Relaxed structures from a DFT study of Ga on Al's site near the interface of amorphous Al2O3 on amorphous InGaZn4O7

They can include metastable forms and reference structures, such as a clean host or a free molecule. Learned potentials proposed many of the starting structures, and made any amorphous part.

A periodic cell (Al51Ga12In11O155Zn44), relaxed in r2SCAN:
273
Lattice="11 0 0 0 11 0 0 0 25.5228" pbc="T T T"
Zn 3.559 4.393 0.049
Al 3.614 1.349 0.052
Zn 0.548 1.329 0.206
O 5.512 3.894 0.175
O 8.553 7.748 0.17
Al 10.673 4.577 0.352
Zn 2.239 6.966 0.38
Zn 10.508 7.901 0.445
Zn 5.081 8.632 0.383
Ga 6.639 0.497 0.517
O 6.997 9.726 0.581
In 7.553 5.812 0.667
O 3.2 8.839 0.792
Zn 8.614 2.299 1.429
O 2.985 5.598 1.443
O 6.004 7.195 1.432
O 3.95 1.868 1.71
O 10.421 1.552 1.836
O 6.87 1.362 2.124
O 7.757 3.978 2.067
O 10.846 4.468 2.143
O 0.868 7.599 2.091
In 7.744 8.449 2.121
In 5.697 3.191 2.278
Zn 4.456 6.515 2.386
Zn 1.348 5.696 2.585
O 8.687 6.596 2.564
Zn 2.36 8.894 2.634
Zn 10.727 10.89 2.802
O 9.541 9.36 2.95
O 1.675 10.675 3.04
Ga 3.05 0.948 3.061
Zn 0.332 2.771 3.168
O 4.865 4.873 3.325
Zn 10.481 7.68 3.53
In 8.944 4.814 3.639
O 3.797 7.908 3.622
O 6.954 9.584 3.652
O 2.159 2.429 3.808
O 4.406 10.979 3.826
Zn 6.314 0.62 3.855
O 5.49 2.509 4.386
O 1.952 5.461 4.447
Zn 5.266 8.953 4.443
Ga 8.651 10.016 4.6
O 10.201 3.36 4.708
In 3.426 3.839 4.673
O 10.288 0.162 4.791
Zn 5.74 5.748 4.831
O 0.926 8.371 4.844
O 9.957 6.298 5.035
Zn 2.607 7.299 5.073
Zn 1.02 10.317 5.233
O 7.565 5.012 5.274
O 7.678 0.442 5.354
O 6.355 7.382 5.564
Zn 4.316 0.527 5.704
In 0.38 4.819 5.748
O 8.925 8.635 5.79
Zn 9.445 1.578 5.91
Ga 8.129 6.859 5.909
O 4.653 4.659 6.095
O 2.46 0.245 6.173
In 6.463 3.238 6.177
O 5.088 9.763 6.207
O 1.851 3.581 6.646
In 10.755 7.945 6.598
O 3.278 7.737 6.822
Zn 6.668 10.798 6.916
O 5.42 1.462 7.041
Zn 1.543 1.652 7.014
O 8.219 2.476 7.14
Zn 5.372 8.158 7.244
O 0.59 6.164 7.422
O 0.777 9.521 7.427
Zn 2.838 9.605 7.405
O 10.728 1.492 7.582
O 8.749 6.885 7.726
Zn 4.696 5.118 7.973
O 6.263 4.04 8.208
Zn 2.368 6.792 8.203
O 6.79 9.61 8.431
Zn 9.723 2.875 8.535
Ga 1.991 3.838 8.508
O 5.604 6.759 8.531
Zn 4.257 1.192 8.572
Zn 0.066 10.851 8.627
Zn 7.014 2.348 8.78
Zn 7.31 5.629 8.845
O 2.581 2.123 8.88
Zn 10.247 5.727 8.924
O 3.869 10.308 8.913
O 3.126 5.133 9.112
In 8.386 8.501 9.167
O 8.801 4.478 9.34
O 0.403 4.009 9.387
O 9.537 10.155 9.689
O 2.337 7.773 9.802
O 5.71 1.399 9.928
O 8.58 2.053 10.069
Zn 5.721 10.231 10.062
O 10.402 7.177 10.209
O 1.179 10.981 10.248
O 7.532 7.076 10.424
Zn 5.534 7.279 10.388
In 2.859 9.619 10.678
Ga 8.572 0.382 10.815
In 2.157 1.71 10.971
Ga 1.057 7.287 10.995
Ga 8.431 3.694 11.098
Zn 3.482 5.118 11.188
O 4.778 8.848 11.225
O 6.61 3.919 11.339
Zn 0.404 4.397 11.348
O 7.193 10.364 11.347
Ga 5.42 2.487 11.374
Zn 10.802 10.005 11.404
O 3.715 3.197 11.489
Zn 8.975 6.954 11.742
O 3.497 0.322 11.804
O 9.614 4.957 11.836
O 1.699 5.778 11.944
O 4.939 6.148 11.942
O 1.192 8.807 12.024
O 0.725 2.67 12.149
O 9.779 0.429 12.192
O 9.409 8.652 12.643
Zn 6.468 5.31 12.769
O 8.459 2.658 12.874
Zn 4.784 7.875 12.962
Zn 7.763 9.601 13.026
O 5.642 1.643 13.117
Ga 10.185 1.995 13.124
Al 4.133 0.545 13.402
O 8 6.239 13.608
Zn 0.023 8.595 13.682
Zn 9.667 5.289 13.795
O 3.058 7.608 13.845
Ga 2.038 6.091 13.984
Ga 7.122 2.431 14.109
Zn 1.569 2.683 14.144
Zn 4.331 3.25 14.063
O 6.359 8.346 14.098
O 2.729 4.388 14.235
O 3.194 1.664 14.279
O 6.19 4.079 14.332
O 0.193 6.692 14.254
O 4.246 10.012 14.331
O 0.195 1.259 14.42
O 10.529 3.739 14.393
O 7.218 10.662 14.601
O 1.243 9.644 14.819
Al 2.871 8.965 14.943
Al 7.571 7.32 14.97
Al 5.799 9.78 15.253
Al 0.366 0.005 15.554
O 7.803 1.906 15.764
O 9.029 7.832 15.855
Al 8.135 0.197 15.978
O 4.333 5.686 16.002
O 9.714 10.427 15.955
O 4.587 3.242 16.149
Al 10.754 3.774 16.115
Al 5.892 4.785 16.052
O 1.835 6.015 16.067
Al 0.2 6.713 16.08
Al 2.964 4.419 16.158
O 6.798 6.386 16.222
O 1.487 3.252 16.266
O 5.327 0.17 16.556
O 10.105 5.422 16.598
O 3.18 8.443 16.585
O 6.364 8.911 16.698
O 7.392 4.166 16.98
Al 9.725 8.972 16.972
O 0.908 0.528 17.063
Al 4.831 1.787 17.109
O 0.331 8.207 17.072
O 9.845 2.867 17.251
Al 3.48 6.483 17.398
Al 1.608 1.995 17.54
Al 7.953 2.542 17.529
Al 8.544 5.378 17.544
O 7.735 0.028 17.724
Al 6.405 7.462 17.788
Al 1.925 8.668 17.831
O 3.28 1.538 17.945
O 3.078 4.708 17.947
Al 6.077 10.252 17.978
O 6.159 2.342 18.205
O 5.006 6.559 18.426
O 7.767 6.607 18.567
O 2.414 7.207 18.629
O 9.473 9.438 18.673
O 1.084 2.934 18.938
O 2.215 10.044 18.853
O 8.772 1.911 19.107
Al 10.188 3.079 19.112
O 9.162 4.583 19.099
O 5.971 8.825 19.077
Al 8.934 0.148 19.244
O 5.086 0.141 19.331
Al 3.325 0.352 19.263
Al 2.502 4.179 19.5
Al 5.734 3.096 19.723
O 3.935 3.093 20.117
O 6.442 4.693 20.054
O 1.123 5.297 20.072
Al 5.177 5.933 20.07
Al 9.994 8.508 20.067
Al 8.168 5.629 20.154
O 0.721 8.413 20.157
O 10.67 0.259 20.27
Al 2.013 6.964 20.337
Al 1.177 10.147 20.432
O 9.327 6.997 20.469
O 3.56 5.574 20.64
Al 5.032 8.643 20.571
O 7.751 10.805 20.562
O 2.443 0.426 20.804
Al 6.101 0.342 20.867
O 10.515 3.037 20.953
O 3.302 8.337 20.985
O 5.91 2.068 21.154
O 5.845 7.154 21.187
Al 0.554 4.372 21.431
Al 10.736 1.435 21.677
O 9.516 9.189 21.652
O 5.292 9.983 21.667
Al 4.264 2.623 21.856
O 2.169 3.767 22.05
O 8.36 5.549 22.029
O 1.823 6.64 22.147
Al 9.021 7.297 22.195
Al 8.399 10.483 22.235
O 0.946 10.068 22.372
O 9.227 1.128 22.532
Al 3.274 5.333 22.512
Al 2.344 0.319 22.595
O 3.96 1.144 22.783
O 4.705 4.08 22.821
Al 2.966 8.068 22.758
O 1.06 1.616 22.945
O 6.831 0.319 23.006
O 10.774 4.818 22.974
O 7.622 7.941 23.005
Al 5.966 7.216 23.083
O 4.203 6.825 23.165
Al 8.943 4.582 23.346
O 10.427 7.493 23.285
O 7.542 3.377 23.403
Al 10.61 9.309 23.384
Al 5.064 10.562 23.395
O 3.252 9.844 23.499
Al 7.892 1.658 23.56
Al 0.81 6.356 23.669
Al 1.638 3.263 23.78
O 8.958 9.946 23.904
Al 6.031 4.216 24.005
O 2.27 5.089 24.098
O 5.745 8.863 24.1
O 6.53 5.879 24.21
O 1.931 7.863 24.237
Al 7.692 8.886 24.558
O 3.018 2.736 24.764
Al 2.115 9.568 25.022
O 5.042 0.411 25.095
O 0.389 3.158 25.114
O 9.064 4.729 25.131
O 0.29 9.538 25.099
O 8.013 1.474 25.285
O 0.333 6.144 25.437
O 2.17 0.32 25.512

A periodic cell (Al51Ga12In11O155Zn44), relaxed in HSE06:
273
Lattice="11 0 0 0 11 0 0 0 25.5228" pbc="T T T"
Al 3.619 1.343 0.029
Zn 3.568 4.388 0.034
Zn 0.556 1.341 0.176
O 5.516 3.884 0.162
O 8.56 7.759 0.162
Al 10.687 4.587 0.325
Zn 2.239 6.973 0.357
Zn 10.516 7.906 0.418
Zn 5.089 8.633 0.363
Ga 6.644 0.496 0.494
O 7.002 9.727 0.562
In 7.574 5.825 0.658
O 3.201 8.84 0.764
Zn 8.621 2.292 1.41
O 2.998 5.611 1.417
O 6.013 7.201 1.412
O 3.96 1.857 1.687
O 10.437 1.553 1.819
O 6.872 1.359 2.098
O 7.774 3.977 2.053
O 10.87 4.477 2.108
O 0.872 7.601 2.086
In 7.75 8.452 2.099
In 5.723 3.193 2.256
Zn 4.464 6.521 2.37
O 8.656 6.585 2.542
Zn 1.365 5.699 2.562
Zn 2.369 8.902 2.604
Zn 10.726 10.895 2.79
O 9.54 9.359 2.935
Ga 3.061 0.959 3.046
O 1.686 10.684 3.035
Zn 0.338 2.792 3.147
O 4.873 4.872 3.297
Zn 10.492 7.695 3.527
In 8.941 4.822 3.627
O 3.801 7.915 3.609
O 6.962 9.582 3.624
O 4.407 0.014 3.841
O 2.182 2.448 3.787
Zn 6.313 0.643 3.851
O 5.552 2.541 4.354
O 1.963 5.463 4.435
Zn 5.294 8.939 4.431
In 3.442 3.858 4.626
Ga 8.643 10.005 4.581
O 10.213 3.395 4.678
O 10.276 0.155 4.776
Zn 5.762 5.709 4.823
O 0.924 8.377 4.854
O 9.964 6.301 5.009
Zn 2.611 7.315 5.063
Zn 1.015 10.321 5.199
O 7.585 5.011 5.273
O 7.677 0.419 5.351
O 6.347 7.361 5.547
Zn 4.266 0.463 5.729
In 0.389 4.83 5.724
O 8.925 8.62 5.762
Zn 9.422 1.537 5.933
Ga 8.123 6.856 5.894
O 4.644 4.635 6.074
O 2.412 0.223 6.203
In 6.451 3.215 6.177
O 5.107 9.739 6.191
In 10.741 7.936 6.581
O 1.807 3.584 6.663
O 3.248 7.737 6.832
Zn 6.644 10.802 6.913
O 5.38 1.455 7.019
Zn 1.52 1.66 7.028
O 8.192 2.456 7.143
Zn 5.324 8.128 7.22
O 0.56 6.161 7.405
O 0.729 9.477 7.47
Zn 2.759 9.587 7.456
O 10.703 1.471 7.594
O 8.732 6.903 7.716
Zn 4.688 5.116 7.957
O 6.257 4.044 8.183
Zn 2.329 6.786 8.213
Zn 9.706 2.861 8.548
Ga 1.969 3.836 8.517
O 5.599 6.757 8.528
O 6.787 9.653 8.455
Zn 4.242 1.19 8.576
Zn 0.04 10.833 8.647
Zn 7.002 2.372 8.801
Zn 7.309 5.632 8.827
O 2.559 2.125 8.891
Zn 10.239 5.725 8.938
O 3.839 10.309 8.916
O 3.115 5.128 9.094
In 8.351 8.509 9.136
O 8.785 4.473 9.347
O 0.389 4.013 9.401
O 9.51 10.133 9.704
O 2.338 7.774 9.812
O 5.692 1.412 9.931
O 8.567 2.051 10.085
Zn 5.718 10.247 10.086
O 10.428 7.146 10.239
O 1.176 10.972 10.257
O 7.539 7.097 10.409
Zn 5.537 7.278 10.389
In 2.855 9.619 10.685
Ga 8.567 0.378 10.825
In 2.15 1.696 10.978
Ga 1.077 7.277 11.016
Ga 8.425 3.69 11.111
Zn 3.485 5.107 11.197
O 4.77 8.849 11.22
Ga 5.407 2.477 11.392
O 6.608 3.898 11.365
Zn 0.397 4.395 11.368
Zn 10.79 9.977 11.402
O 7.175 10.406 11.386
O 3.705 3.185 11.475
Zn 8.979 6.962 11.732
O 3.488 0.319 11.815
O 9.601 4.946 11.851
O 4.946 6.149 11.943
O 1.708 5.769 11.962
O 1.197 8.802 12.032
O 9.79 0.426 12.179
O 0.724 2.658 12.151
O 9.415 8.654 12.654
Zn 6.465 5.3 12.789
O 8.469 2.648 12.899
Zn 4.777 7.881 12.963
Zn 7.768 9.604 13.038
O 5.63 1.647 13.137
Ga 10.191 1.976 13.121
Al 4.122 0.546 13.413
O 7.995 6.244 13.621
Zn 0.034 8.59 13.696
Zn 9.665 5.294 13.809
O 3.06 7.613 13.866
Ga 2.05 6.091 14.011
Ga 7.126 2.424 14.125
Zn 4.33 3.234 14.108
O 6.357 8.353 14.104
Zn 1.558 2.692 14.159
O 3.178 1.662 14.279
O 2.738 4.39 14.258
O 0.209 6.694 14.277
O 4.244 10.018 14.348
O 0.179 1.266 14.44
O 10.556 3.759 14.408
O 6.192 4.068 14.352
O 7.222 10.662 14.62
O 1.245 9.656 14.835
Al 7.562 7.325 14.981
Al 2.869 8.971 14.959
Al 5.801 9.783 15.261
Al 0.366 0.015 15.571
O 7.803 1.9 15.783
O 9.011 7.844 15.867
Al 8.132 0.192 15.999
O 4.336 5.676 16.018
O 9.717 10.432 15.972
Al 10.768 3.788 16.126
Al 5.896 4.783 16.066
O 1.846 6.013 16.086
Al 0.217 6.71 16.097
O 4.592 3.235 16.174
Al 2.97 4.415 16.178
O 6.786 6.387 16.226
O 1.495 3.257 16.284
O 5.336 0.172 16.569
O 10.112 5.433 16.612
O 3.172 8.441 16.595
O 6.35 8.907 16.704
O 7.399 4.172 16.984
Al 9.724 8.972 16.977
O 0.911 0.545 17.073
Al 4.844 1.782 17.135
O 0.328 8.206 17.078
O 9.849 2.894 17.259
Al 3.479 6.478 17.406
Al 7.964 2.553 17.534
Al 1.617 2.003 17.554
Al 8.556 5.371 17.557
O 7.736 0.007 17.737
Al 6.404 7.457 17.788
Al 1.922 8.662 17.839
O 3.286 1.535 17.958
O 3.085 4.707 17.961
Al 6.081 10.244 17.983
O 6.173 2.348 18.219
O 5.004 6.566 18.433
O 7.766 6.598 18.566
O 2.411 7.202 18.631
O 9.485 9.438 18.677
O 1.089 2.939 18.948
O 2.214 10.04 18.853
O 8.79 1.901 19.091
Al 10.194 3.079 19.113
O 9.161 4.58 19.112
O 5.98 8.821 19.08
Al 8.939 0.142 19.242
O 5.09 0.136 19.329
Al 3.329 0.34 19.263
Al 2.511 4.182 19.513
Al 5.739 3.101 19.731
O 3.945 3.099 20.123
O 6.442 4.697 20.058
O 1.131 5.297 20.075
Al 5.18 5.936 20.071
Al 10.002 8.511 20.069
Al 8.166 5.635 20.155
O 0.727 8.414 20.158
O 10.674 0.256 20.269
Al 2.022 6.961 20.337
Al 1.177 10.148 20.431
O 9.319 7.007 20.464
O 3.566 5.572 20.64
Al 5.043 8.64 20.569
O 7.758 10.809 20.561
O 2.446 0.42 20.798
Al 6.108 0.343 20.863
O 10.52 3.033 20.952
O 3.316 8.329 20.978
O 5.913 2.067 21.153
O 5.852 7.154 21.187
Al 0.56 4.366 21.425
O 9.521 9.191 21.65
Al 10.745 1.43 21.671
O 5.299 9.985 21.658
Al 4.271 2.623 21.855
O 2.176 3.767 22.039
O 8.367 5.553 22.023
O 1.835 6.639 22.138
Al 9.025 7.3 22.189
Al 8.409 10.489 22.228
O 0.946 10.079 22.365
O 9.236 1.129 22.527
Al 3.279 5.331 22.506
Al 2.348 0.32 22.586
Al 2.981 8.062 22.745
O 3.962 1.144 22.776
O 4.711 4.075 22.823
O 1.068 1.62 22.932
O 6.839 0.321 22.992
O 10.778 4.823 22.961
O 7.63 7.935 23.004
Al 5.975 7.212 23.078
O 4.213 6.819 23.16
Al 8.95 4.59 23.338
O 10.435 7.494 23.268
O 7.555 3.381 23.398
Al 10.614 9.308 23.367
Al 5.068 10.56 23.381
Al 7.897 1.661 23.543
O 3.258 9.842 23.479
Al 0.818 6.357 23.648
Al 1.645 3.268 23.765
O 8.963 9.945 23.892
Al 6.042 4.217 24.002
O 2.276 5.089 24.084
O 5.752 8.863 24.081
O 6.538 5.877 24.21
O 1.938 7.867 24.212
Al 7.697 8.888 24.545
O 3.01 2.734 24.76
Al 2.118 9.568 24.992
O 5.047 0.407 25.077
O 0.388 3.166 25.086
O 9.074 4.745 25.119
O 0.298 9.535 25.076
O 8.013 1.473 25.265
O 0.344 6.154 25.415
O 2.173 0.318 25.485

A periodic cell (Al51Ga12In11O155Zn44, charge -1, net moment 1 μB), relaxed in HSE06:
273
Lattice="11 0 0 0 11 0 0 0 25.5228" pbc="T T T"
Al 3.614 1.341 0.015
Zn 3.558 4.385 0.038
O 5.502 3.873 0.149
Zn 0.551 1.343 0.182
O 8.556 7.755 0.156
Al 10.679 4.58 0.322
Zn 2.212 6.986 0.384
Zn 10.505 7.899 0.438
Zn 5.082 8.627 0.367
Ga 6.633 0.489 0.495
O 6.999 9.722 0.56
In 7.564 5.812 0.667
O 3.193 8.851 0.76
Zn 8.608 2.283 1.415
O 2.991 5.609 1.412
O 5.999 7.2 1.405
O 3.951 1.847 1.671
O 10.425 1.539 1.802
O 7.753 3.969 2.039
O 6.862 1.353 2.094
O 10.866 4.465 2.1
O 0.876 7.591 2.076
In 7.744 8.441 2.107
In 5.706 3.188 2.266
Zn 4.46 6.51 2.378
O 8.631 6.562 2.518
Zn 1.363 5.675 2.576
Zn 2.376 8.898 2.613
Zn 10.717 10.887 2.781
O 9.544 9.337 2.938
Ga 3.062 0.961 3.045
O 1.685 10.681 3.017
Zn 0.326 2.778 3.151
O 4.861 4.863 3.306
Zn 10.513 7.69 3.536
In 8.926 4.808 3.624
O 3.804 7.914 3.609
O 6.972 9.584 3.629
O 4.411 0.005 3.828
O 2.173 2.439 3.782
Zn 6.325 0.642 3.854
O 5.551 2.526 4.361
O 1.95 5.466 4.447
Zn 5.293 8.95 4.43
Ga 8.656 10.004 4.594
O 10.19 3.37 4.68
In 3.421 3.853 4.663
O 10.286 0.152 4.766
Zn 5.762 5.715 4.821
O 0.943 8.392 4.848
O 9.948 6.319 4.994
Zn 2.617 7.302 5.07
Zn 1.044 10.343 5.16
O 7.69 0.427 5.348
O 7.581 5.006 5.274
O 6.36 7.37 5.538
Zn 4.285 0.492 5.715
In 0.369 4.823 5.738
O 8.929 8.642 5.808
Zn 9.435 1.574 5.901
Ga 8.137 6.859 5.89
O 4.66 4.644 6.084
O 2.429 0.231 6.19
In 6.46 3.225 6.178
O 5.108 9.753 6.194
In 10.768 7.964 6.579
O 1.841 3.587 6.658
O 3.265 7.737 6.834
Zn 6.656 10.812 6.91
O 5.393 1.463 7.028
Zn 1.525 1.668 7.009
O 8.197 2.455 7.149
Zn 5.329 8.122 7.201
O 0.567 6.182 7.41
Zn 2.79 9.601 7.436
O 0.768 9.476 7.502
O 10.714 1.475 7.588
O 8.712 6.876 7.723
Zn 4.695 5.123 7.962
O 6.261 4.044 8.203
Zn 2.334 6.798 8.218
Zn 9.709 2.871 8.531
Ga 1.98 3.84 8.514
O 5.604 6.768 8.53
O 6.795 9.677 8.463
Zn 4.246 1.197 8.572
Zn 0.048 10.842 8.641
Zn 7.005 2.362 8.795
Zn 7.318 5.634 8.814
O 2.571 2.133 8.91
Zn 10.248 5.729 8.922
O 3.85 10.316 8.922
O 3.125 5.129 9.111
In 8.352 8.508 9.102
O 0.403 4.016 9.407
O 8.795 4.477 9.358
O 9.516 10.127 9.708
O 2.374 7.757 9.839
O 5.692 1.417 9.939
O 8.578 2.05 10.089
Zn 5.724 10.254 10.086
O 10.448 7.133 10.249
O 1.179 10.974 10.265
O 7.546 7.115 10.412
Zn 5.545 7.29 10.387
In 2.86 9.625 10.678
Ga 8.571 0.373 10.818
In 2.154 1.703 10.979
Ga 1.093 7.271 11.023
Ga 8.433 3.693 11.105
Zn 3.495 5.112 11.181
O 4.776 8.858 11.228
Ga 5.415 2.478 11.398
O 6.619 3.893 11.385
Zn 0.398 4.397 11.362
Zn 10.793 9.965 11.384
O 7.169 10.431 11.403
O 3.717 3.192 11.524
Zn 8.991 6.966 11.716
O 3.484 0.322 11.825
O 9.604 4.947 11.861
O 4.952 6.153 11.945
O 1.715 5.765 11.982
O 1.199 8.799 12.037
O 9.791 0.407 12.182
O 0.723 2.657 12.158
O 9.412 8.644 12.667
Zn 6.473 5.306 12.787
O 8.48 2.648 12.914
Zn 4.776 7.883 12.958
Zn 7.77 9.605 13.034
Ga 10.193 1.957 13.107
O 5.629 1.648 13.152
Al 4.115 0.553 13.42
O 7.995 6.242 13.635
Zn 0.037 8.595 13.693
Zn 9.668 5.301 13.81
O 3.063 7.614 13.875
Ga 2.051 6.091 13.999
Ga 7.127 2.428 14.127
Zn 4.323 3.241 14.08
O 6.351 8.354 14.108
Zn 1.548 2.706 14.157
O 3.168 1.667 14.287
O 2.737 4.396 14.272
O 0.22 6.705 14.294
O 10.582 3.788 14.419
O 6.191 4.07 14.353
O 4.241 10.025 14.354
O 0.164 1.282 14.455
O 7.224 10.656 14.627
O 1.245 9.667 14.836
Al 7.556 7.327 14.982
Al 2.867 8.977 14.959
Al 5.799 9.782 15.259
Al 0.366 0.022 15.574
O 7.801 1.898 15.789
O 8.991 7.855 15.881
Al 8.13 0.191 16.002
O 4.339 5.675 16.025
O 9.719 10.438 15.98
Al 10.777 3.801 16.134
Al 5.896 4.782 16.06
O 1.859 6.015 16.108
Al 0.236 6.71 16.109
O 4.591 3.234 16.169
Al 2.979 4.409 16.181
O 6.783 6.388 16.23
O 1.499 3.26 16.295
O 5.335 0.176 16.571
O 10.118 5.446 16.629
O 3.167 8.451 16.596
O 6.327 8.905 16.707
O 7.401 4.176 16.98
Al 9.723 8.975 16.978
O 0.913 0.546 17.078
Al 4.843 1.784 17.131
O 0.328 8.212 17.079
O 9.85 2.903 17.258
Al 3.467 6.473 17.405
Al 7.965 2.56 17.53
Al 1.619 2.004 17.559
Al 8.553 5.38 17.556
O 7.733 10.994 17.739
Al 6.395 7.457 17.788
Al 1.921 8.668 17.841
O 3.287 1.534 17.961
O 3.091 4.7 17.969
Al 6.074 10.243 17.984
O 6.173 2.349 18.215
O 4.993 6.572 18.436
O 7.756 6.598 18.571
O 2.404 7.204 18.63
O 9.487 9.437 18.679
O 2.213 10.042 18.857
O 1.087 2.936 18.954
O 8.789 1.897 19.081
Al 10.19 3.08 19.111
O 9.151 4.579 19.111
O 5.98 8.821 19.084
Al 8.935 0.138 19.24
O 5.09 0.137 19.335
Al 3.329 0.342 19.269
Al 2.511 4.181 19.523
Al 5.734 3.096 19.729
O 3.943 3.089 20.124
O 6.434 4.693 20.053
O 1.123 5.3 20.068
Al 5.173 5.931 20.068
Al 10.001 8.509 20.07
Al 8.159 5.634 20.155
O 0.725 8.415 20.159
O 10.671 0.258 20.268
Al 2.017 6.961 20.335
Al 1.174 10.149 20.435
O 9.318 7.004 20.46
O 3.559 5.565 20.635
Al 5.04 8.633 20.568
O 7.757 10.806 20.558
O 2.444 0.417 20.803
Al 6.109 0.338 20.875
O 10.509 3.035 20.948
O 3.314 8.322 20.974
O 5.915 2.065 21.151
O 5.85 7.146 21.183
Al 0.549 4.37 21.419
O 9.517 9.19 21.645
Al 10.738 1.433 21.668
O 5.296 9.975 21.656
Al 4.274 2.616 21.855
O 2.165 3.769 22.025
O 8.358 5.553 22.017
O 1.831 6.637 22.134
Al 9.022 7.298 22.186
Al 8.407 10.486 22.227
O 0.938 10.079 22.367
O 9.23 1.128 22.524
Al 3.272 5.325 22.503
Al 2.341 0.319 22.593
Al 2.978 8.054 22.745
O 3.96 1.137 22.77
O 4.706 4.072 22.813
O 1.063 1.623 22.918
O 6.833 0.318 22.975
O 10.766 4.826 22.95
O 7.625 7.936 22.998
Al 5.972 7.206 23.078
O 4.21 6.811 23.151
Al 8.939 4.59 23.336
O 10.434 7.492 23.259
O 7.546 3.378 23.387
Al 10.61 9.303 23.373
Al 5.062 10.546 23.381
Al 7.889 1.659 23.54
O 3.255 9.831 23.468
Al 0.816 6.354 23.65
Al 1.639 3.268 23.757
O 8.958 9.943 23.889
Al 6.033 4.213 24
O 2.266 5.082 24.072
O 5.746 8.856 24.079
O 6.537 5.871 24.201
O 1.939 7.857 24.212
Al 7.694 8.882 24.548
O 3.01 2.733 24.742
Al 2.112 9.562 24.988
O 5.041 0.398 25.066
O 0.384 3.165 25.072
O 9.067 4.739 25.11
O 0.293 9.521 25.076
O 7.998 1.468 25.258
O 2.164 0.322 25.437
O 0.333 6.149 25.408
